Relaxed structures from a DFT study of interstitial Cl in amorphous In-Ga-Zn oxide (In:Ga:Zn = 1:3:2)

They can include metastable forms and reference structures, such as a clean host or a free molecule. Learned potentials proposed many of the starting structures, and made any amorphous part.

A periodic cell (ClGa36In12O96Zn24, charge -1), relaxed in r2SCAN:
169
Lattice="12.7676 0 0 0 12.7676 0 0 0 12.7676" pbc="T T T"
Ga 2.449 5.933 0.017
O 8.813 6.374 0.197
O 11.292 0.352 0.379
O 3.499 4.485 0.44
Ga 8.932 3.995 0.538
Ga 7.249 7.387 0.478
In 12.418 4.329 0.598
O 5.694 6.348 0.6
O 4.268 8.994 0.709
O 7.231 9.358 0.826
Zn 9.359 0.313 0.976
O 0.487 8.452 0.961
Ga 2.371 9.138 1.031
Ga 8.841 10.193 1.135
Ga 12.583 1.355 1.21
Ga 11.742 9.447 1.17
O 6.793 0.693 1.306
O 9.037 2.174 1.334
O 11.582 6.337 1.264
O 10.02 8.799 1.392
O 6.851 3.931 1.498
O 2.523 7.242 1.465
Zn 2.463 12.237 1.539
O 1.191 5.167 1.748
Ga 5.468 12.307 1.717
Zn 5.594 9.558 1.928
Zn 4.385 6.998 1.97
Ga 7.333 2.259 2.056
O 2.579 2.575 2.083
O 11.954 2.861 2.09
Ga 0.545 6.905 2.051
In 9.644 6.681 2.227
O 0.835 0.317 2.322
O 9.485 4.545 2.311
O 2.276 10.466 2.341
O 7.531 7.08 2.419
Ga 2.737 4.339 2.485
O 8.979 11.491 2.466
O 4.018 0.12 2.667
Zn 6.381 5.274 2.744
O 11.876 10.249 2.808
O 4.298 5.281 3.072
O 5.837 11.079 3.074
Ga 10.606 3.407 3.225
O 5.228 8.232 3.336
Zn 2.089 1.53 3.601
In 0.782 11.287 3.628
O 0.252 7.582 3.779
Zn 10.383 11.349 3.783
O 7.118 2.078 3.876
Zn 11.354 8.569 3.974
Zn 7.542 11.089 3.977
Ga 6.891 7.69 4.13
O 10.136 1.91 4.247
O 1.931 4.663 4.213
O 10.007 7.194 4.193
Ga 4.128 11.921 4.278
O 11.458 4.418 4.561
O 6.743 5.871 4.56
O 7.807 9.228 4.585
O 11.914 12.186 4.71
O 2.274 12.461 4.675
Zn 5.409 1.848 4.77
Zn 3.525 5.668 4.823
Ga 8.489 1.454 4.901
O 2.975 7.552 4.866
Ga 4.363 8.711 4.932
O 0.663 2.12 5.04
O 3.568 2.281 5.022
Ga 0.45 3.99 4.978
O 8.607 12.328 5.039
Ga 1.279 8.1 5.226
O 10.594 9.894 5.171
O 3.755 10.372 5.261
O 5.48 12.697 5.303
Zn 10.082 5.682 5.445
O 0.98 9.961 5.462
In 11.623 1.227 5.631
O 5.756 8.02 5.887
O 8.745 4.337 5.998
Ga 6.993 4.848 6.037
O 5.821 3.409 6.148
In 9.129 8.812 6.133
Zn 2.2 1.099 6.21
In 11.883 10.908 6.502
Ga 2.332 10.98 6.537
Ga 3.908 3.229 6.621
O 3.48 5.09 6.69
O 8.447 1.621 6.757
O 0.503 4.589 6.767
O 9.709 7.035 6.895
O 1.028 7.34 6.884
Ga 8.728 12.286 6.924
Ga 5.197 12.401 7.144
O 3.319 12.438 7.157
O 10.573 12.569 7.174
Ga 1.859 5.741 7.339
O 0.724 12.105 7.271
O 11.367 2.324 7.362
Zn 9.427 3.3 7.515
O 8.779 10.401 7.535
Zn 6.752 2.174 7.581
O 2.463 2.498 7.608
O 6.483 5.723 7.627
Ga 5.817 7.445 7.594
O 4.994 1.548 7.704
O 7.068 12.298 7.772
O 11.673 9.414 7.901
O 5.228 10.54 7.867
Ga 12.241 3.792 8.023
O 2.338 9.824 8.043
Zn 0.686 8.717 8.298
O 10.609 4.674 8.371
Ga 7.023 10.455 8.421
O 7.049 8.52 8.485
O 4.291 7.65 8.583
Zn 10.866 0.928 8.83
Ga 3.989 9.497 8.814
In 10.13 6.695 8.86
O 7.554 3.314 8.968
In 3.398 1.36 9.094
Zn 10.279 10.067 9.067
Ga 0.903 12.102 9.1
O 1.884 5.733 9.157
Ga 6.895 5.027 9.339
O 12.705 3.64 9.791
Zn 3.766 6.079 9.768
O 8.252 6.166 9.814
O 2.514 12.368 9.817
O 9.983 2.322 9.879
O 9.594 8.486 9.943
O 10.093 11.916 9.912
O 12.602 0.743 9.98
Cl 5.322 0.075 10.133
Ga 7.83 7.98 10.089
O 0.016 10.864 10.077
O 0.68 8.122 10.176
O 5.371 5.068 10.342
O 7.428 10.62 10.268
Zn 10.849 4.034 10.396
Ga 0.587 6.283 10.376
Ga 8.302 2.524 10.531
O 11.447 6.194 10.453
O 4.432 9.797 10.596
Ga 0.73 2.264 10.695
O 2.539 2.448 10.657
Ga 8.51 11.955 10.871
O 7.889 0.869 11.214
Ga 0.526 9.54 11.295
O 3.21 6.886 11.425
In 11.571 12.045 11.429
O 6.643 8.08 11.482
In 3.471 11.486 11.491
Zn 4.578 8.112 11.746
O 7.808 3.763 11.795
Zn 6.271 10.126 11.796
O 0.857 5.468 11.968
Zn 6.169 0.907 12.166
Zn 10.58 6.382 12.177
O 2.019 10.088 12.199
O 5.075 2.42 12.342
O 10.566 4.252 12.321
O 11.798 10.135 12.265
In 5.634 4.411 12.414
O 0.553 2.431 12.568
O 9.086 11.48 12.57
O 2.758 0.266 12.664
In 3.034 2.353 12.763
O 5.349 11.609 12.762

A periodic cell (ClGa36In12O96Zn24, charge -1), relaxed in HSE06:
169
Lattice="12.7676 0 0 0 12.7676 0 0 0 12.7676" pbc="T T T"
Ga 2.417 5.934 0.004
O 8.817 6.436 0.187
O 5.209 11.337 0.155
O 11.317 0.338 0.343
O 3.458 4.494 0.444
Ga 8.953 3.903 0.547
Ga 7.246 7.397 0.492
In 12.398 4.314 0.59
O 5.72 6.323 0.622
O 4.218 8.822 0.785
O 7.234 9.333 0.853
Zn 9.413 0.275 0.992
O 0.449 8.456 0.956
Ga 2.332 9.109 1.062
O 6.674 0.748 1.234
Ga 12.591 1.348 1.188
O 11.559 6.324 1.247
Ga 11.731 9.479 1.171
Ga 8.826 10.184 1.154
O 9.002 2.113 1.357
O 10.027 8.82 1.427
O 6.829 3.894 1.511
O 2.433 7.196 1.469
Zn 2.46 12.24 1.556
Ga 5.425 12.313 1.695
O 1.125 5.128 1.768
Zn 4.35 7.043 1.942
Zn 5.552 9.612 1.882
Ga 0.508 6.887 2.037
Ga 7.302 2.236 2.082
O 2.586 2.576 2.066
O 11.918 2.834 2.058
In 9.63 6.656 2.208
O 0.825 0.319 2.316
O 9.492 4.512 2.285
O 2.25 10.46 2.342
Ga 2.72 4.347 2.446
O 7.532 7.051 2.433
O 8.98 11.489 2.476
O 4.005 0.125 2.685
Zn 6.345 5.287 2.709
O 11.882 10.279 2.805
O 4.265 5.318 3.027
O 5.834 11.113 3.077
Ga 10.612 3.393 3.228
O 5.241 8.265 3.332
Zn 2.1 1.533 3.592
In 0.782 11.305 3.633
O 0.235 7.59 3.764
Zn 10.387 11.339 3.798
O 7.115 2.023 3.894
Zn 11.332 8.566 3.942
Zn 7.532 11.065 3.982
Ga 6.875 7.678 4.12
O 1.937 4.649 4.196
O 10.009 7.167 4.161
O 10.14 1.905 4.261
Ga 4.142 11.929 4.289
O 11.461 4.401 4.556
O 6.682 5.857 4.562
O 7.812 9.2 4.593
Zn 3.473 5.75 4.749
O 11.919 12.191 4.723
O 2.279 12.476 4.667
Zn 5.421 1.826 4.843
O 2.951 7.618 4.824
Ga 8.501 1.419 4.91
Ga 4.368 8.736 4.913
O 0.683 2.13 5.047
O 3.582 2.312 5.019
Ga 0.456 3.993 4.965
O 8.617 12.301 5.051
Ga 1.256 8.135 5.2
O 10.617 9.883 5.178
O 3.758 10.386 5.264
O 5.481 12.687 5.34
Zn 10.071 5.683 5.442
O 0.978 9.987 5.454
In 11.65 1.233 5.614
O 5.737 8.034 5.888
O 8.712 4.353 6.004
Ga 6.96 4.846 6.037
In 9.145 8.809 6.117
Zn 2.287 1.117 6.216
O 5.779 3.398 6.228
Ga 3.857 3.37 6.543
In 11.892 10.92 6.508
Ga 2.33 10.99 6.529
O 3.447 5.191 6.636
O 8.448 1.614 6.755
O 0.526 4.588 6.755
O 9.737 7.054 6.888
O 1.007 7.379 6.859
Ga 8.752 12.252 6.931
O 3.324 12.43 7.142
Ga 5.213 12.356 7.18
O 10.581 12.567 7.178
O 11.387 2.328 7.329
Ga 1.828 5.794 7.322
O 0.733 12.098 7.282
Zn 9.441 3.298 7.489
O 8.806 10.358 7.535
Zn 6.77 2.154 7.617
O 2.604 2.526 7.619
O 6.46 5.736 7.618
Ga 5.804 7.462 7.589
O 7.12 12.241 7.789
O 5.113 1.371 7.857
O 11.699 9.465 7.927
O 5.242 10.541 7.913
Ga 12.242 3.8 7.996
O 2.344 9.841 8.047
O 10.627 4.692 8.322
Zn 0.693 8.741 8.311
Ga 7.05 10.435 8.441
O 7.036 8.511 8.506
O 4.284 7.663 8.58
Zn 10.909 0.931 8.81
Ga 3.983 9.504 8.825
In 10.101 6.679 8.85
O 7.556 3.338 8.97
In 3.487 1.382 9.132
O 1.86 5.766 9.136
Zn 10.262 10.043 9.068
Ga 0.975 12.102 9.095
Ga 6.873 5.037 9.318
O 10.018 2.366 9.807
O 12.727 3.63 9.755
Zn 3.752 6.092 9.756
O 8.237 6.156 9.805
O 2.579 12.395 9.816
O 9.582 8.454 9.937
O 10.122 11.898 9.937
O 12.638 0.74 9.959
Ga 7.818 7.964 10.107
O 0.117 10.888 10.12
O 0.654 8.123 10.191
Cl 5.362 0.007 10.337
O 5.369 5.091 10.336
O 7.464 10.609 10.284
Zn 10.892 4.055 10.379
O 11.43 6.171 10.435
Ga 0.57 6.29 10.373
Ga 8.361 2.562 10.494
O 4.405 9.789 10.607
Ga 0.744 2.265 10.676
O 2.548 2.441 10.654
Ga 8.535 11.957 10.88
O 7.967 0.901 11.161
Ga 0.537 9.53 11.325
O 3.202 6.868 11.423
In 11.627 12.047 11.398
O 6.629 8.085 11.492
In 3.46 11.475 11.526
Zn 4.541 8.131 11.744
O 7.822 3.711 11.82
Zn 6.283 10.127 11.787
O 0.829 5.47 11.963
Zn 6.295 1.161 12.12
O 5.039 2.518 12.242
Zn 10.569 6.374 12.171
O 2.033 10.063 12.227
O 10.56 4.225 12.313
O 11.797 10.149 12.259
In 5.619 4.462 12.413
O 0.545 2.428 12.547
O 9.03 11.48 12.595
O 2.784 0.275 12.685
In 3.034 2.359 12.756
